Relaxed surfaces of Nb3Cr3C (Fd-3m)

Miller indices refer to the conventional cell with roughly a = 11.6 Å. A slab's termination, or an adsorbate's site, needn't be the most stable one. Unless it was free, the lattice is the bulk crystal's, which may come from another functional.

A (111) slab with H added as an adsorbate (8 C, 24 Cr, 1 H and 24 Nb atoms), relaxed in RPBE with the first 38 atoms held:
57
Lattice="8.2002 0 0 -4.1001 7.1016 0 0 0 26.6347" pbc="T T F"
Nb -0.526 2.064 6.364
Nb 4.626 2.064 6.364
Nb 2.05 6.525 6.364
C -2.05 3.611 6.452
C -4.048 7.071 6.452
C -0.052 7.071 6.452
Cr 2.05 3.551 6.767
Nb 2.05 0.577 7.077
Nb -0.525 5.038 7.077
Nb 4.625 5.038 7.077
Cr 0.755 2.803 8.524
Cr 3.345 2.803 8.524
Cr 2.05 5.046 8.524
Nb 4.559 0.265 8.754
Nb 7.741 0.265 8.754
Nb 6.15 3.021 8.754
Cr -2.05 5.918 9.195
Cr 2.05 1.184 9.936
C 6.15 1.184 9.936
Cr 0 4.734 9.936
Cr 4.1 4.734 9.936
Cr 2.05 3.551 10.678
Nb -0.476 2.092 11.162
Nb 4.576 2.092 11.162
Nb 2.05 6.467 11.162
Cr -2.05 4.43 11.299
Cr -3.339 6.662 11.299
Cr -0.761 6.662 11.299
Nb 2.05 1.733 12.835
Nb 0.476 4.46 12.835
Nb 3.624 4.46 12.835
C 0 2.367 13.284
C 4.1 2.367 13.284
Cr -2.05 5.918 13.284
C 2.05 5.918 13.284
Nb 4.576 0.275 13.732
Nb 7.724 0.275 13.732
Nb 6.15 3.001 13.732
Cr 2.052 0.285 15.257
Cr -0.777 5.185 15.257
Cr 4.88 5.184 15.255
Nb 0.499 2.655 15.397
Nb 3.603 2.653 15.401
Nb 2.049 5.345 15.401
Cr 6.144 1.18 15.821
Cr 4.125 0.015 16.659
Cr 8.192 0.011 16.663
Cr 6.155 3.538 16.663
C 2.064 3.559 16.766
Cr -1.979 5.959 17.367
Nb 3.748 4.531 17.746
Nb 2.032 1.664 17.787
Cr 4.848 1.947 17.807
Nb 0.407 4.478 17.787
Cr 2.06 6.776 17.807
Cr -0.73 1.946 17.86
H 0.586 2.706 18.91

A (111) slab with H added as an adsorbate (8 C, 24 Cr, 1 H and 24 Nb atoms), relaxed in RPBE with the first 38 atoms held:
57
Lattice="8.2002 0 0 -4.1001 7.1016 0 0 0 26.6347" pbc="T T F"
Nb -0.526 2.064 6.364
Nb 4.626 2.064 6.364
Nb 2.05 6.525 6.364
C -2.05 3.611 6.452
C -4.048 7.071 6.452
C -0.052 7.071 6.452
Cr 2.05 3.551 6.767
Nb 2.05 0.577 7.077
Nb -0.525 5.038 7.077
Nb 4.625 5.038 7.077
Cr 0.755 2.803 8.524
Cr 3.345 2.803 8.524
Cr 2.05 5.046 8.524
Nb 4.559 0.265 8.754
Nb 7.741 0.265 8.754
Nb 6.15 3.021 8.754
Cr -2.05 5.918 9.195
Cr 2.05 1.184 9.936
C 6.15 1.184 9.936
Cr 0 4.734 9.936
Cr 4.1 4.734 9.936
Cr 2.05 3.551 10.678
Nb -0.476 2.092 11.162
Nb 4.576 2.092 11.162
Nb 2.05 6.467 11.162
Cr -2.05 4.43 11.299
Cr -3.339 6.662 11.299
Cr -0.761 6.662 11.299
Nb 2.05 1.733 12.835
Nb 0.476 4.46 12.835
Nb 3.624 4.46 12.835
C 0 2.367 13.284
C 4.1 2.367 13.284
Cr -2.05 5.918 13.284
C 2.05 5.918 13.284
Nb 4.576 0.275 13.732
Nb 7.724 0.275 13.732
Nb 6.15 3.001 13.732
Cr 2.05 0.284 15.258
Cr -0.779 5.184 15.258
Cr 4.879 5.184 15.258
Nb 0.499 2.655 15.395
Nb 3.601 2.655 15.395
Nb 2.05 5.342 15.395
Cr 6.15 1.184 15.821
Cr 4.128 0.016 16.671
Cr 8.172 0.016 16.671
Cr 6.15 3.518 16.671
C 2.05 3.551 16.766
Cr -2.05 5.918 17.367
Nb 2.05 1.648 17.769
Nb 0.402 4.502 17.769
Nb 3.698 4.502 17.769
Cr -0.744 1.938 17.866
Cr 4.844 1.938 17.866
Cr 2.05 6.777 17.866
H 6.15 1.184 18.974

A (111) slab with OH added as an adsorbate (8 C, 24 Cr, 1 H, 24 Nb and 1 O atoms), relaxed in RPBE with the first 38 atoms held:
58
Lattice="8.2002 0 0 -4.1001 7.1016 0 0 0 26.6347" pbc="T T F"
Nb -0.526 2.064 6.364
Nb 4.626 2.064 6.364
Nb 2.05 6.525 6.364
C -2.05 3.611 6.452
C -4.048 7.071 6.452
C -0.052 7.071 6.452
Cr 2.05 3.551 6.767
Nb 2.05 0.577 7.077
Nb -0.525 5.038 7.077
Nb 4.625 5.038 7.077
Cr 0.755 2.803 8.524
Cr 3.345 2.803 8.524
Cr 2.05 5.046 8.524
Nb 4.559 0.265 8.754
Nb 7.741 0.265 8.754
Nb 6.15 3.021 8.754
Cr -2.05 5.918 9.195
Cr 2.05 1.184 9.936
C 6.15 1.184 9.936
Cr 0 4.734 9.936
Cr 4.1 4.734 9.936
Cr 2.05 3.551 10.678
Nb -0.476 2.092 11.162
Nb 4.576 2.092 11.162
Nb 2.05 6.467 11.162
Cr -2.05 4.43 11.299
Cr -3.339 6.662 11.299
Cr -0.761 6.662 11.299
Nb 2.05 1.733 12.835
Nb 0.476 4.46 12.835
Nb 3.624 4.46 12.835
C 0 2.367 13.284
C 4.1 2.367 13.284
Cr -2.05 5.918 13.284
C 2.05 5.918 13.284
Nb 4.576 0.275 13.732
Nb 7.724 0.275 13.732
Nb 6.15 3.001 13.732
Cr 2.05 0.286 15.24
Cr -0.782 5.177 15.253
Cr 4.882 5.177 15.253
Nb 0.5 2.653 15.398
Nb 3.6 2.653 15.399
Nb 2.05 5.356 15.409
Cr 6.15 1.189 15.819
Cr -4.097 7.096 16.645
Cr -0.003 7.096 16.646
Cr 6.15 3.493 16.671
C 2.05 3.534 16.756
Cr -2.05 5.822 17.354
Nb 2.05 1.565 17.732
Cr -0.716 1.957 17.815
Cr 4.815 1.959 17.816
Nb 0.437 4.512 17.797
Nb 3.661 4.513 17.797
Cr 2.046 6.927 17.928
O 2.049 5.311 19.191
H 2.048 5.348 20.161

A (111) slab with OH added as an adsorbate (8 C, 24 Cr, 1 H, 24 Nb and 1 O atoms), relaxed in RPBE with the first 38 atoms held:
58
Lattice="8.2002 0 0 -4.1001 7.1016 0 0 0 26.6347" pbc="T T F"
Nb -0.526 2.064 6.364
Nb 4.626 2.064 6.364
Nb 2.05 6.525 6.364
C -2.05 3.611 6.452
C -4.048 7.071 6.452
C -0.052 7.071 6.452
Cr 2.05 3.551 6.767
Nb 2.05 0.577 7.077
Nb -0.525 5.038 7.077
Nb 4.625 5.038 7.077
Cr 0.755 2.803 8.524
Cr 3.345 2.803 8.524
Cr 2.05 5.046 8.524
Nb 4.559 0.265 8.754
Nb 7.741 0.265 8.754
Nb 6.15 3.021 8.754
Cr -2.05 5.918 9.195
Cr 2.05 1.184 9.936
C 6.15 1.184 9.936
Cr 0 4.734 9.936
Cr 4.1 4.734 9.936
Cr 2.05 3.551 10.678
Nb -0.476 2.092 11.162
Nb 4.576 2.092 11.162
Nb 2.05 6.467 11.162
Cr -2.05 4.43 11.299
Cr -3.339 6.662 11.299
Cr -0.761 6.662 11.299
Nb 2.05 1.733 12.835
Nb 0.476 4.46 12.835
Nb 3.624 4.46 12.835
C 0 2.367 13.284
C 4.1 2.367 13.284
Cr -2.05 5.918 13.284
C 2.05 5.918 13.284
Nb 4.576 0.275 13.732
Nb 7.724 0.275 13.732
Nb 6.15 3.001 13.732
Cr 2.05 0.283 15.248
Cr -0.78 5.185 15.248
Cr 4.88 5.185 15.248
Nb 0.493 2.652 15.395
Nb 3.607 2.652 15.395
Nb 2.05 5.349 15.395
Cr 6.15 1.184 15.859
Cr 4.143 0.025 16.676
Cr 8.157 0.025 16.676
Cr 6.15 3.501 16.676
C 2.05 3.551 16.736
Cr -2.05 5.918 17.327
Nb 2.05 1.658 17.748
Nb 0.411 4.497 17.748
Nb 3.689 4.497 17.748
Cr -0.748 1.935 17.939
Cr 4.848 1.935 17.94
Cr 2.05 6.781 17.94
O 6.15 1.184 19.328
H 6.149 1.184 20.299

A (111) slab (8 C, 24 Cr and 24 Nb atoms), relaxed in r2SCAN with the first 28 atoms held:
56
Lattice="8.1302 0 0 -4.0651 7.041 0 0 0 26.5354" pbc="T T F"
Nb 4.447 0.22 6.347
Nb 7.749 0.22 6.347
Nb 6.098 3.08 6.347
Cr 0.729 2.768 6.353
Cr 3.336 2.768 6.353
Cr 2.033 5.026 6.353
Cr -2.033 5.867 6.759
C 6.098 1.173 7.332
Cr 2.033 1.182 7.463
Cr 0.007 4.69 7.463
Cr 4.058 4.69 7.463
Cr 2.033 3.52 8.292
Nb -0.494 2.062 8.707
Nb 4.559 2.062 8.707
Nb 2.033 6.438 8.707
Cr -2.033 4.417 8.858
Cr -3.289 6.593 8.858
Cr -0.776 6.593 8.858
Nb 2.033 1.714 10.362
Nb 0.468 4.424 10.362
Nb 3.597 4.424 10.362
C 0 2.347 10.809
C 4.065 2.347 10.809
Cr -2.033 5.867 10.809
C 2.033 5.867 10.809
Nb 4.533 0.27 11.257
Nb 7.662 0.27 11.257
Nb 6.098 2.98 11.257
Cr 2.033 0.302 12.795
Cr -0.754 5.13 12.795
Cr 4.82 5.13 12.795
Nb 0.451 2.607 12.921
Nb 3.614 2.607 12.921
Nb 2.033 5.347 12.921
Cr 6.098 1.173 13.425
Cr -2.033 3.526 14.112
C 2.033 3.52 14.133
Cr -4.06 7.038 14.112
Cr -0.005 7.038 14.112
Cr -2.033 5.867 14.89
Nb 2.033 1.695 15.301
Nb 0.451 4.433 15.301
Nb 3.614 4.433 15.301
Cr -0.75 1.914 15.531
Cr 4.815 1.914 15.531
Cr 2.033 6.734 15.531
Nb -2.033 4.121 16.96
Nb -3.545 6.741 16.96
Nb -0.52 6.741 16.96
Cr 6.098 1.173 17.252
C 2.033 1.117 17.592
C -0.049 4.722 17.592
C 4.114 4.722 17.592
Nb 0.509 2.641 17.679
Nb 3.556 2.641 17.679
Nb 2.033 5.279 17.679

A (111) slab with H added as an adsorbate (8 C, 24 Cr, 1 H and 24 Nb atoms), relaxed in r2SCAN with the first 28 atoms held:
57
Lattice="8.1302 0 0 -4.0651 7.041 0 0 0 26.5354" pbc="T T F"
C 2.033 1.117 6.443
Nb 0.51 2.642 6.356
Nb 3.555 2.642 6.356
C -0.049 4.722 6.443
C 4.114 4.722 6.443
Nb 2.033 5.278 6.356
Cr 6.098 1.173 6.784
Nb -2.033 4.12 7.072
Nb -3.546 6.741 7.072
Nb -0.519 6.741 7.072
Cr -0.75 1.914 8.507
Cr 4.815 1.914 8.507
Cr 2.033 6.734 8.507
Nb 2.033 1.694 8.734
Nb 0.45 4.434 8.734
Nb 3.615 4.434 8.734
Cr -2.033 5.867 9.153
Cr 0 0 9.907
Cr 4.065 0 9.907
Cr -2.033 3.52 9.907
C 2.033 3.52 9.907
Cr 6.098 1.173 10.639
Nb 0.468 2.617 11.119
Nb 3.597 2.617 11.119
Nb 2.033 5.327 11.119
Cr 2.033 0.299 11.257
Cr -0.758 5.131 11.257
Cr 4.823 5.131 11.257
Nb 4.53 0.27 12.789
Nb 7.672 0.264 12.785
Nb 6.096 2.983 12.789
C 0 2.344 13.221
C 4.069 2.345 13.222
Cr -2.039 5.871 13.222
C 2.035 5.869 13.221
Nb 2.035 1.73 13.69
Nb 0.47 4.423 13.672
Nb 3.584 4.414 13.69
Cr -2.031 4.403 15.163
Cr -3.279 6.587 15.162
Cr -0.763 6.598 15.163
Nb -0.497 2.074 15.336
Nb 4.556 2.063 15.336
Nb 2.021 6.435 15.336
Cr 2.004 3.537 15.813
Cr -0.088 4.745 16.538
Cr 2.078 1.131 16.565
Cr 4.125 4.675 16.565
C 6.141 1.148 16.703
Cr -1.952 5.821 17.299
Nb 7.84 0.168 17.628
Cr 0.896 2.736 17.594
Cr 2.144 4.897 17.594
Nb 4.468 0.242 17.719
Nb 6.089 3.051 17.719
Cr 3.507 2.669 17.775
H 4.714 1.972 18.902

A (111) slab with H added as an adsorbate (8 C, 24 Cr, 1 H and 24 Nb atoms), relaxed in r2SCAN with the first 28 atoms held:
57
Lattice="8.1302 0 0 -4.0651 7.041 0 0 0 26.5354" pbc="T T F"
C 2.033 1.117 6.443
Nb 0.51 2.642 6.356
Nb 3.555 2.642 6.356
C -0.049 4.722 6.443
C 4.114 4.722 6.443
Nb 2.033 5.278 6.356
Cr 6.098 1.173 6.784
Nb -2.033 4.12 7.072
Nb -3.546 6.741 7.072
Nb -0.519 6.741 7.072
Cr -0.75 1.914 8.507
Cr 4.815 1.914 8.507
Cr 2.033 6.734 8.507
Nb 2.033 1.694 8.734
Nb 0.45 4.434 8.734
Nb 3.615 4.434 8.734
Cr -2.033 5.867 9.153
Cr 0 0 9.907
Cr 4.065 0 9.907
Cr -2.033 3.52 9.907
C 2.033 3.52 9.907
Cr 6.098 1.173 10.639
Nb 0.468 2.617 11.119
Nb 3.597 2.617 11.119
Nb 2.033 5.327 11.119
Cr 2.033 0.299 11.257
Cr -0.758 5.131 11.257
Cr 4.823 5.131 11.257
Nb 4.524 0.265 12.791
Nb 7.671 0.265 12.791
Nb 6.098 2.99 12.791
C -0.003 2.345 13.218
C 4.068 2.345 13.218
Cr -2.033 5.867 13.239
C 2.033 5.871 13.218
Nb 2.033 1.721 13.68
Nb 0.474 4.42 13.68
Nb 3.591 4.42 13.68
Cr -2.033 4.418 15.187
Cr -3.288 6.592 15.187
Cr -0.777 6.592 15.187
Nb -0.495 2.061 15.324
Nb 4.561 2.061 15.324
Nb 2.033 6.44 15.324
Cr 2.033 3.52 15.731
Cr 2.033 1.215 16.59
Cr 0.036 4.673 16.59
Cr 4.029 4.673 16.59
C 6.098 1.173 16.708
Cr -2.033 5.867 17.268
Nb 4.45 0.222 17.684
Nb 7.745 0.222 17.684
Cr 0.743 2.776 17.749
Cr 3.323 2.776 17.749
Nb 6.098 3.076 17.684
Cr 2.033 5.01 17.749
H 2.033 3.52 18.838

A (111) slab (8 C, 24 Cr and 24 Nb atoms), relaxed in r2SCAN with the first 28 atoms held:
56
Lattice="8.1302 0 0 -4.0651 7.041 0 0 0 26.5354" pbc="T T F"
C 2.033 1.117 6.443
Nb 0.51 2.642 6.356
Nb 3.555 2.642 6.356
C -0.049 4.722 6.443
C 4.114 4.722 6.443
Nb 2.033 5.278 6.356
Cr 6.098 1.173 6.784
Nb -2.033 4.12 7.072
Nb -3.546 6.741 7.072
Nb -0.519 6.741 7.072
Cr -0.75 1.914 8.507
Cr 4.815 1.914 8.507
Cr 2.033 6.734 8.507
Nb 2.033 1.694 8.734
Nb 0.45 4.434 8.734
Nb 3.615 4.434 8.734
Cr -2.033 5.867 9.153
Cr 0 0 9.907
Cr 4.065 0 9.907
Cr -2.033 3.52 9.907
C 2.033 3.52 9.907
Cr 6.098 1.173 10.639
Nb 0.468 2.617 11.119
Nb 3.597 2.617 11.119
Nb 2.033 5.327 11.119
Cr 2.033 0.299 11.257
Cr -0.758 5.131 11.257
Cr 4.823 5.131 11.257
Nb 4.529 0.268 12.788
Nb 7.673 0.264 12.791
Nb 6.097 2.985 12.788
C 0 2.346 13.221
C 4.069 2.345 13.22
Cr -2.038 5.87 13.224
C 2.033 5.868 13.221
Nb 2.036 1.731 13.688
Nb 0.469 4.423 13.681
Nb 3.584 4.412 13.688
Cr -2.039 4.408 15.165
Cr -3.282 6.589 15.164
Cr -0.771 6.603 15.165
Nb -0.498 2.073 15.333
Nb 4.564 2.059 15.335
Nb 2.021 6.436 15.333
Cr 2.005 3.537 15.809
Cr -0.094 4.748 16.549
Cr 2.077 1.144 16.569
Cr 4.113 4.671 16.569
C 6.129 1.155 16.704
Cr -2.006 5.852 17.299
Cr 0.89 2.734 17.63
Cr 2.142 4.903 17.63
Nb 4.477 0.208 17.708
Nb 7.801 0.19 17.652
Cr 3.503 2.672 17.718
Nb 6.124 3.06 17.708
